Relaxed crystal structures

NiPd3Si4 (P21/m), relaxed in r2SCAN:
{"group": "P2_1/m", "cell": {"a": 5.471, "b": 3.431, "c": 12.009, "beta": 90.19}, "sites": [["Ni", "2e", 0.0029, 0.25, 0.1501], ["Pd", "2e", 0.0065, 0.25, 0.6601], ["Pd", "2e", 0.501, 0.25, 0.0936], ["Pd", "2e", 0.5048, 0.25, 0.5995], ["Si", "2e", 0.1565, 0.25, 0.9619], ["Si", "2e", 0.1767, 0.25, 0.463], ["Si", "2e", 0.6821, 0.25, 0.2787], ["Si", "2e", 0.6971, 0.25, 0.7975]]}

ZrPd (Cmcm), relaxed in revTPSS:
{"group": "Cmcm", "cell": {"a": 3.238, "b": 10.341, "c": 4.433}, "sites": [["Zr", "4c", 0, 0.1443, 0.25], ["Pd", "4c", 0, 0.4142, 0.25]]}

ThPd (Pnma), relaxed in r2SCAN:
{"group": "Pnma", "cell": {"a": 7.313, "b": 4.562, "c": 5.856}, "sites": [["Th", "4c", 0.1804, 0.25, 0.1396], ["Pd", "4c", 0.0477, 0.25, 0.6492]]}

Ce3Pd5Si (Imma), relaxed in r2SCAN:
{"group": "Imma", "cell": {"a": 7.372, "b": 13.063, "c": 7.598}, "sites": [["Ce", "4e", 0, 0.25, 0.6296], ["Ce", "8h", 0, 0.05, 0.2717], ["Pd", "4c", 0.25, 0.25, 0.25], ["Pd", "16j", 0.1992, 0.1061, 0.9372], ["Si", "4e", 0, 0.25, 0.0346]]}

Lu3Pd4 (R-3), relaxed in r2SCAN:
{"group": "R-3", "cell": {"a": 12.864, "c": 5.655}, "sites": [["Lu", "18f", 0.0406, 0.2119, 0.2335], ["Pd", "3a", 0, 0, 0], ["Pd", "3b", 0, 0, 0.5], ["Pd", "18f", 0.05, 0.2656, 0.7195]]}

ThPd (Cmcm), relaxed in r2SCAN:
{"group": "Cmcm", "cell": {"a": 3.886, "b": 11.273, "c": 4.51}, "sites": [["Th", "4c", 0, 0.1357, 0.25], ["Pd", "4c", 0, 0.4096, 0.25]]}
